Relaxed surfaces of CaCoSi (P4/nmm)

Miller indices refer to the conventional cell with roughly a = 4.0 Å, c = 6.7 Å. A slab's termination, or an adsorbate's site, needn't be the most stable one. Unless it was free, the lattice is the bulk crystal's, which may come from another functional.

A (001) slab (8 Ca, 8 Co and 8 Si atoms), relaxed in r2SCAN:
24
Lattice="5.6562 0 0 0 5.7727 0 0 0 26.0313" pbc="T T F"
Ca 1.414 0 7.491
Ca 4.242 2.886 7.491
Si 4.242 0 8.55
Si 1.414 2.886 8.55
Co 0 1.443 9.656
Co 2.828 1.443 9.656
Co 0 4.33 9.656
Co 2.828 4.33 9.656
Si 1.414 0 10.778
Si 4.242 2.886 10.778
Ca 4.242 0 11.823
Ca 1.414 2.886 11.823
Ca 1.414 0 14.208
Ca 4.242 2.886 14.208
Si 4.242 0 15.253
Si 1.414 2.886 15.253
Co 0 1.443 16.376
Co 2.828 1.443 16.376
Co 0 4.33 16.376
Co 2.828 4.33 16.376
Si 1.414 0 17.481
Si 4.242 2.886 17.481
Ca 4.242 0 18.54
Ca 1.414 2.886 18.54

A (201) slab (24 Ca, 24 Co and 24 Si atoms), relaxed in r2SCAN:
72
Lattice="8.0818 0 0 -3.9585 13.985 0 0 0 25.9367" pbc="T T F"
Ca 0.81 3.52 7.408
Ca 4.851 3.52 7.408
Si -1.115 11.21 7.82
Si 2.926 11.21 7.82
Ca 2.821 0.067 8.428
Ca 6.862 0.067 8.428
Co -3.129 11.878 8.359
Co 0.912 11.878 8.359
Co -1.207 5.197 8.567
Co 2.834 5.197 8.567
Si 0.814 6.139 8.603
Si 4.855 6.139 8.603
Ca 0.875 9.262 9.16
Ca 4.916 9.262 9.16
Si 2.827 3.376 9.804
Si 6.868 3.376 9.804
Co -1.131 11.434 10.113
Co 2.91 11.434 10.113
Co 0.808 4.414 10.214
Co 4.849 4.414 10.214
Si -3.16 12.516 10.465
Si 0.881 12.516 10.465
Ca -1.205 6.55 10.828
Ca 2.836 6.55 10.828
Ca 0.805 1.696 11.271
Ca 4.845 1.696 11.271
Si -1.159 9.743 11.652
Si 2.882 9.743 11.652
Co 2.829 3.815 12.047
Co 6.87 3.815 12.047
Co 0.865 10.785 11.989
Co 4.906 10.785 11.989
Si 0.809 4.885 12.415
Si 4.85 4.885 12.415
Ca -1.151 12.822 12.639
Ca 2.89 12.822 12.639
Ca 0.821 8.146 13.297
Ca 4.862 8.146 13.297
Si 2.82 2.097 13.522
Si 6.861 2.097 13.522
Co 0.8 3.168 13.89
Co 4.841 3.168 13.89
Co -1.195 10.182 13.948
Co 2.846 10.182 13.948
Si 0.83 11.224 14.285
Si 4.87 11.224 14.285
Ca -1.216 5.286 14.666
Ca 2.824 5.286 14.666
Ca 0.793 0.433 15.108
Ca 4.834 0.433 15.108
Si -1.211 8.452 15.472
Si 2.83 8.452 15.472
Co 2.821 2.568 15.723
Co 6.861 2.568 15.723
Co 0.801 9.533 15.824
Co 4.842 9.533 15.824
Si 0.802 3.606 16.132
Si 4.843 3.606 16.132
Ca -1.205 11.706 16.776
Ca 2.836 11.706 16.776
Si 2.815 0.843 17.334
Si 6.856 0.843 17.334
Co 0.795 1.785 17.37
Co 4.836 1.785 17.37
Ca 0.808 6.916 17.509
Ca 4.849 6.916 17.509
Co -1.242 9.089 17.577
Co 2.799 9.089 17.577
Si 0.786 9.758 18.117
Si 4.827 9.758 18.117
Ca 2.819 3.463 18.529
Ca 6.86 3.463 18.529

A (102) slab (20 Ca, 20 Co and 20 Si atoms), relaxed in r2SCAN:
60
Lattice="8.0818 0 0 -3.8761 10.493 0 0 0 28.344" pbc="T T F"
Si 2.925 0.942 7.539
Si 6.966 0.942 7.539
Ca -2.996 9.178 8.042
Ca 1.044 9.178 8.042
Co 0.912 1.339 8.359
Co 4.953 1.339 8.359
Ca -1.111 3.187 9.407
Ca 2.93 3.187 9.407
Co 2.912 0.232 9.744
Co 6.953 0.232 9.744
Si -0.996 8.547 10.266
Si 3.045 8.547 10.266
Si 0.885 1.011 10.547
Si 4.926 1.011 10.547
Ca 0.984 6.355 10.614
Ca 5.025 6.355 10.614
Co -3.012 9.27 11.07
Co 1.029 9.27 11.07
Co -1.018 7.795 12.392
Co 3.023 7.795 12.392
Ca 2.886 0.221 12.654
Ca 6.926 0.221 12.654
Si -1.068 5.557 12.703
Si 2.973 5.557 12.703
Ca 0.909 3.322 12.921
Ca 4.95 3.322 12.921
Si -3.041 8.494 13.248
Si 0.999 8.494 13.248
Co 0.956 6.235 13.573
Co 4.997 6.235 13.573
Co -1.121 4.627 14.771
Co 2.92 4.627 14.771
Si 2.877 2.367 15.096
Si 6.918 2.367 15.096
Ca -1.074 7.539 15.423
Ca 2.967 7.539 15.423
Si 0.903 5.305 15.641
Si 4.944 5.305 15.641
Ca 0.826 0.147 15.69
Ca 4.867 0.147 15.69
Co 0.854 3.066 15.952
Co 4.894 3.066 15.952
Co 2.847 1.592 17.274
Co 6.888 1.592 17.274
Ca -1.149 4.506 17.73
Ca 2.892 4.506 17.73
Si -1.049 9.85 17.797
Si 2.991 9.85 17.797
Si 0.831 2.314 18.078
Si 4.872 2.314 18.078
Co 0.799 0.136 18.6
Co 4.84 0.136 18.6
Ca 0.946 7.675 18.937
Ca 4.987 7.675 18.937
Co -1.077 9.523 19.985
Co 2.964 9.523 19.985
Ca 2.832 1.683 20.302
Ca 6.873 1.683 20.302
Si -3.09 9.92 20.805
Si 0.951 9.92 20.805

A (101) slab (16 Ca, 16 Co and 16 Si atoms), relaxed in r2SCAN:
48
Lattice="8.0818 0 0 0.0824 7.819 0 0 0 28.2841" pbc="T T F"
Si 2.922 3.539 7.642
Si 6.963 3.539 7.642
Co 0.91 4.073 8.335
Co 4.951 4.073 8.335
Ca 0.87 1.424 8.603
Ca 4.911 1.424 8.603
Ca 2.92 6.046 9.037
Ca 6.961 6.046 9.037
Co 2.909 3.205 9.94
Co 6.95 3.205 9.94
Si 0.883 4.15 10.535
Si 4.924 4.15 10.535
Si 2.883 1.177 10.973
Si 6.924 1.177 10.973
Co 0.87 2.114 11.575
Co 4.911 2.114 11.575
Ca 0.905 7.031 12.095
Ca 4.946 7.031 12.095
Ca 2.884 3.945 12.727
Ca 6.925 3.945 12.727
Co 2.857 1.051 13.273
Co 6.898 1.051 13.273
Si 0.832 1.982 13.883
Si 4.873 1.982 13.883
Si 2.879 6.863 14.401
Si 6.92 6.863 14.401
Co 0.855 7.793 15.011
Co 4.895 7.793 15.011
Ca 0.827 4.899 15.557
Ca 4.868 4.899 15.557
Ca 2.807 1.813 16.189
Ca 6.847 1.813 16.189
Co 2.841 6.731 16.709
Co 6.882 6.731 16.709
Si 0.828 7.668 17.311
Si 4.869 7.668 17.311
Si 2.828 4.695 17.749
Si 6.869 4.695 17.749
Co 0.802 5.64 18.344
Co 4.843 5.64 18.344
Ca 0.791 2.799 19.247
Ca 4.832 2.799 19.247
Ca 2.842 7.421 19.681
Ca 6.882 7.421 19.681
Co 2.802 4.771 19.949
Co 6.843 4.771 19.949
Si 0.789 5.306 20.642
Si 4.83 5.306 20.642

A (313) slab (24 Ca, 24 Co and 24 Si atoms, net moment 1.5 μB), relaxed in r2SCAN:
72
Lattice="7.8194 0 0 1.9605 12.5479 0 0 0 28.3909" pbc="T T F"
Si 5.561 0.451 7.626
Co 8.212 10.903 7.793
Ca 2.186 8.645 7.91
Ca 5.512 10.727 8.037
Si 5.58 4.336 8.738
Co 6.092 2.197 8.865
Si 8.229 6.487 8.855
Ca 0.29 0.067 8.972
Co 7.261 8.5 8.958
Ca 3.458 2.134 9.1
Co 6.229 6.176 9.809
Si 5.175 8.235 9.759
Si 8.223 10.31 9.918
Co 7.219 12.387 9.857
Ca 8.096 3.858 10.168
Ca 3.301 5.936 10.236
Co 5.222 3.734 10.919
Co 6.149 10.011 10.894
Si 5.197 12.113 10.853
Si 6.186 1.617 10.987
Ca 3.253 9.876 11.384
Ca 8.05 7.789 11.535
Co 4.152 1.348 11.989
Si 3.184 3.432 11.951
Si 6.107 5.55 12.011
Co 5.095 7.628 11.974
Ca 1.258 1.191 12.509
Ca 7.974 11.653 12.566
Co 4.093 5.228 13.07
Si 3.106 7.317 13.078
Si 6.03 9.411 13.105
Co 5.075 11.503 13.076
Ca 5.963 3.008 13.615
Ca 1.21 5.048 13.657
Si 4.041 0.739 14.217
Co 3.087 2.836 14.191
Co 4.029 9.119 14.2
Si 3.074 11.215 14.174
Ca 5.906 6.907 14.734
Ca 8.972 8.947 14.776
Co 2.041 0.451 15.315
Si 1.086 2.543 15.286
Si 4.01 4.638 15.313
Co 3.022 6.727 15.321
Ca 6.961 0.301 15.825
Ca 5.858 10.764 15.882
Co 2.02 4.327 16.416
Si 1.009 6.405 16.38
Si 3.932 8.522 16.44
Co 2.963 10.607 16.402
Ca 6.885 4.165 16.856
Ca 3.863 2.079 17.007
Si 8.749 10.337 17.404
Co 0.966 1.944 17.497
Co 1.893 8.22 17.472
Si 3.879 12.39 17.538
Ca 3.815 6.018 18.155
Ca 6.839 8.097 18.222
Si 6.713 1.645 18.473
Co 9.677 12.116 18.534
Si 1.941 3.72 18.632
Co 8.706 5.779 18.582
Ca 3.658 9.821 19.291
Co 7.674 3.455 19.433
Ca 6.826 11.888 19.419
Si 6.706 5.468 19.536
Co 8.843 9.758 19.525
Si 1.536 7.618 19.653
Ca 1.603 1.228 20.353
Ca 4.929 3.31 20.481
Co 6.723 1.052 20.597
Si 9.374 11.504 20.765

A (313) slab (24 Ca, 24 Co and 24 Si atoms), relaxed in r2SCAN:
72
Lattice="7.8194 0 0 1.9605 12.5479 0 0 0 28.3136" pbc="T T F"
Ca 5.963 10.792 7.548
Si 5.595 4.319 8.13
Co 6.196 2.194 8.268
Si 8.265 6.445 8.298
Ca 0.221 0.007 8.365
Ca 3.526 2.041 8.523
Co 7.393 8.439 8.518
Co 6.265 6.132 9.237
Si 5.348 8.224 9.254
Si 8.283 10.332 9.306
Co 7.264 12.361 9.387
Ca 3.312 6.022 9.501
Ca 8.12 3.827 9.57
Co 5.209 3.762 10.321
Co 6.199 10.024 10.349
Si 5.2 12.105 10.261
Si 6.176 1.645 10.396
Ca 3.267 9.841 10.744
Ca 8.084 7.786 10.995
Si 3.166 3.449 11.328
Co 4.139 1.359 11.4
Si 6.116 5.54 11.433
Co 5.118 7.624 11.421
Ca 1.253 1.178 11.927
Ca 8.001 11.66 11.993
Co 4.076 5.236 12.453
Si 3.107 7.321 12.473
Si 6.057 9.417 12.543
Co 5.071 11.504 12.474
Ca 5.958 3.012 13.037
Ca 1.211 5.045 13.056
Si 4.038 0.746 13.614
Co 3.065 2.838 13.579
Co 4.039 9.116 13.604
Si 3.077 11.207 13.612
Ca 5.905 6.87 14.105
Ca 8.989 8.968 14.209
Co 2.049 0.452 14.734
Si 1.076 2.543 14.7
Si 3.998 4.63 14.702
Co 3.036 6.721 14.71
Ca 6.976 0.278 15.276
Ca 5.863 10.793 15.258
Co 2.003 4.334 15.84
Si 1.018 6.421 15.771
Si 3.967 8.517 15.841
Co 2.999 10.602 15.86
Ca 6.893 4.178 16.321
Ca 3.861 2.111 16.387
Co 0.975 1.931 16.914
Co 1.956 8.214 16.893
Si 8.778 10.298 16.88
Si 3.908 12.389 16.986
Ca 6.81 8.052 17.319
Ca 3.808 5.996 17.57
Si 6.757 1.644 17.918
Co 8.695 5.813 17.965
Co 9.685 12.076 17.992
Si 1.875 3.733 18.053
Ca 6.774 12.01 18.744
Ca 3.763 9.815 18.813
Co 7.63 3.477 18.927
Si 6.611 5.506 19.008
Si 1.726 7.614 19.06
Co 8.629 9.706 19.076
Ca 1.587 1.249 19.79
Co 7.501 7.399 19.796
Ca 4.893 3.283 19.949
Co 6.737 1.095 20.045
Si 6.629 9.393 20.016
Si 9.298 11.519 20.184
Ca 1.111 5.045 20.766

A (103) slab (24 Ca, 24 Co and 24 Si atoms), relaxed in r2SCAN with the first 36 atoms held:
72
Lattice="8.0818 0 0 0.2471 13.8461 0 0 0 27.7244" pbc="T T F"
Si 3.051 6.816 11.417
Si 7.092 6.816 11.417
Co 3.092 9.126 11.421
Co 7.133 9.126 11.421
Ca 0.99 4.546 11.484
Ca 5.031 4.546 11.484
Ca 3.134 11.937 12.333
Ca 7.175 11.937 12.333
Co 1.031 7.357 12.397
Co 5.072 7.357 12.397
Si 1.072 9.667 12.401
Si 5.113 9.667 12.401
Ca 0.907 1.009 13.438
Ca 4.948 1.009 13.438
Si 2.969 3.279 13.37
Si 7.01 3.279 13.37
Co 3.01 5.589 13.374
Co 7.051 5.589 13.374
Ca 3.051 8.401 14.287
Ca 7.092 8.401 14.287
Co 0.948 3.821 14.351
Co 4.989 3.821 14.351
Si 0.99 6.131 14.354
Si 5.031 6.131 14.354
Co 2.928 2.053 15.327
Co 6.969 2.053 15.327
Si 3.134 13.589 15.323
Si 7.175 13.589 15.323
Ca 1.072 11.319 15.391
Ca 5.113 11.319 15.391
Ca 2.969 4.865 16.24
Ca 7.01 4.865 16.24
Co 0.866 0.284 16.304
Co 4.907 0.284 16.304
Si 0.907 2.594 16.308
Si 4.948 2.594 16.308
Ca 1.125 11.47 7.504
Ca 5.166 11.47 7.504
Si 3.171 13.795 7.55
Si 7.212 13.795 7.55
Co 0.911 0.122 8.427
Co 4.952 0.122 8.427
Ca 1.068 7.996 9.52
Ca 5.109 7.996 9.52
Si 3.131 10.257 9.467
Si 7.172 10.257 9.467
Co 3.16 12.517 9.485
Co 7.201 12.517 9.485
Ca 2.93 1.599 9.971
Ca 6.971 1.599 9.971
Co 1.114 10.809 10.418
Co 5.155 10.809 10.418
Si 1.133 13.09 10.45
Si 5.174 13.09 10.45
Si 3.073 10.166 17.274
Si 7.114 10.166 17.274
Co 3.091 12.447 17.306
Co 7.132 12.447 17.306
Ca 1.029 7.811 17.753
Ca 5.069 7.811 17.753
Ca 2.891 1.414 18.205
Ca 6.932 1.414 18.205
Co 1.045 10.739 18.239
Co 5.086 10.739 18.239
Si 1.075 12.999 18.258
Si 5.116 12.999 18.258
Co 3.047 9.288 19.297
Co 7.088 9.288 19.297
Si 1.034 9.461 20.174
Si 5.075 9.461 20.174
Ca 3.081 11.786 20.221
Ca 7.122 11.786 20.221

A (100) slab (12 Ca, 12 Co and 12 Si atoms), relaxed in r2SCAN:
36
Lattice="8.0818 0 0 -4.0409 6.6944 0 0 0 25.1202" pbc="T T F"
Ca 0.837 4.761 7.272
Ca 4.878 4.761 7.272
Si 0.856 1.049 7.481
Si 4.897 1.049 7.481
Co 2.88 0.117 7.747
Co 6.921 0.117 7.747
Ca -1.192 2.23 9.476
Ca 2.849 2.23 9.476
Si -1.19 5.541 9.556
Si 2.851 5.541 9.556
Co -3.203 6.662 9.58
Co 0.838 6.662 9.58
Si 0.819 1.114 11.544
Si 4.86 1.114 11.544
Ca 0.816 4.534 11.572
Ca 4.857 4.534 11.572
Co -1.2 6.688 11.552
Co 2.841 6.688 11.552
Ca -1.228 2.161 13.548
Ca 2.813 2.161 13.548
Co 0.788 0.006 13.568
Co 4.829 0.006 13.568
Si -1.231 5.581 13.576
Si 2.81 5.581 13.576
Co 2.791 0.032 15.54
Co 6.832 0.032 15.54
Si 0.778 1.154 15.564
Si 4.819 1.154 15.564
Ca 0.78 4.464 15.644
Ca 4.821 4.464 15.644
Co -3.292 6.577 17.373
Co 0.749 6.577 17.373
Si -1.268 5.646 17.639
Si 2.773 5.646 17.639
Ca 2.792 1.933 17.848
Ca 6.833 1.933 17.848

A (110) slab (20 Ca, 20 Co and 20 Si atoms), relaxed in r2SCAN:
60
Lattice="5.6562 0 0 0 13.3888 0 0 0 29.4517" pbc="T T F"
Ca 4.241 2.058 7.438
Ca 1.413 4.636 7.438
Si 1.413 1.339 7.725
Si 4.241 5.356 7.725
Co 0.11 0.221 9.182
Co 2.717 0.222 9.182
Co 2.938 6.473 9.182
Co 5.545 6.473 9.182
Ca 1.414 8.79 10.112
Ca 4.242 11.294 10.112
Si 4.242 7.835 10.416
Si 1.414 12.248 10.416
Si 4.242 1.162 10.519
Si 1.414 5.532 10.519
Ca 1.414 2.261 10.554
Ca 4.242 4.434 10.554
Co 2.835 6.764 11.896
Co 5.648 6.764 11.896
Co 0.007 13.319 11.896
Co 2.82 13.319 11.896
Ca 4.242 8.943 13.23
Ca 1.414 11.14 13.23
Si 1.414 1.028 13.321
Ca 4.242 2.09 13.348
Ca 1.414 4.604 13.348
Si 4.242 5.666 13.321
Si 1.414 7.916 13.269
Si 4.242 12.168 13.269
Co 0 6.822 14.726
Co 2.828 6.822 14.726
Co 0 13.261 14.726
Co 2.828 13.261 14.726
Si 4.242 1.028 16.13
Ca 1.414 2.09 16.103
Ca 4.242 4.604 16.103
Si 1.414 5.666 16.13
Si 4.242 7.916 16.183
Ca 1.414 8.943 16.222
Ca 4.242 11.14 16.222
Si 1.414 12.168 16.183
Co 0.008 6.764 17.556
Co 2.821 6.764 17.556
Co 2.836 13.319 17.556
Co 5.649 13.319 17.556
Si 1.414 1.162 18.933
Ca 4.242 2.261 18.898
Ca 1.414 4.434 18.898
Si 4.242 5.532 18.933
Si 1.414 7.835 19.036
Si 4.242 12.248 19.036
Ca 4.243 8.79 19.34
Ca 1.415 11.294 19.34
Co 2.939 0.222 20.27
Co 5.546 0.221 20.27
Co 0.111 6.473 20.27
Co 2.718 6.473 20.27
Si 4.243 1.339 21.727
Si 1.415 5.356 21.727
Ca 1.415 2.058 22.014
Ca 4.243 4.636 22.014

A (112) slab (24 Ca, 24 Co and 24 Si atoms), relaxed in r2SCAN:
72
Lattice="5.6562 0 0 0 17.6792 0 0 0 26.6721" pbc="T T F"
Ca 1.414 3.79 7.507
Ca 1.414 12.629 7.507
Si 4.242 7.861 7.712
Si 4.242 16.701 7.712
Ca 1.414 8.535 7.942
Ca 1.414 17.374 7.942
Co 2.933 6.102 8.164
Co 5.551 6.102 8.164
Co 2.933 14.942 8.164
Co 5.551 14.942 8.164
Si 4.242 4.317 8.352
Si 4.242 13.157 8.352
Ca 4.242 1.542 9.624
Ca 4.242 10.382 9.624
Si 1.414 5.968 9.812
Si 1.414 14.808 9.812
Co 0.005 4.128 10.112
Co 2.824 4.128 10.112
Co 0.005 12.967 10.112
Co 2.824 12.967 10.112
Si 1.414 2.329 10.356
Si 1.414 11.169 10.356
Ca 4.242 6.747 10.537
Ca 4.242 15.587 10.537
Si 4.242 4.019 11.908
Ca 1.414 8.537 11.9
Si 4.242 12.859 11.908
Ca 1.414 17.376 11.9
Co 0.006 2.241 12.2
Co 2.822 2.241 12.2
Co 0.006 11.081 12.2
Co 2.822 11.081 12.2
Si 4.242 0.478 12.633
Ca 1.414 4.807 12.566
Si 4.242 9.318 12.633
Ca 1.414 13.647 12.566
Si 1.414 2.122 14.039
Si 1.414 10.961 14.039
Ca 4.242 6.632 14.107
Ca 4.242 15.472 14.107
Co 2.834 0.359 14.473
Co 5.65 0.359 14.473
Co 2.834 9.198 14.473
Co 5.65 9.198 14.473
Ca 4.242 2.903 14.772
Si 1.414 7.42 14.764
Ca 4.242 11.742 14.772
Si 1.414 16.26 14.764
Ca 1.414 4.692 16.135
Ca 1.414 13.532 16.135
Si 4.242 0.271 16.316
Si 4.242 9.11 16.316
Co 2.833 7.312 16.56
Co 5.652 7.312 16.56
Co 2.833 16.151 16.56
Co 5.652 16.151 16.56
Si 4.242 5.471 16.86
Si 4.242 14.311 16.86
Ca 1.414 1.058 17.048
Ca 1.414 9.897 17.048
Si 1.414 7.122 18.32
Si 1.414 15.962 18.32
Co 0.105 5.337 18.509
Co 2.723 5.337 18.509
Co 0.105 14.177 18.509
Co 2.723 14.177 18.509
Ca 4.242 2.905 18.73
Ca 4.242 11.744 18.73
Si 1.414 3.578 18.961
Si 1.414 12.418 18.961
Ca 4.242 7.65 19.165
Ca 4.242 16.489 19.165
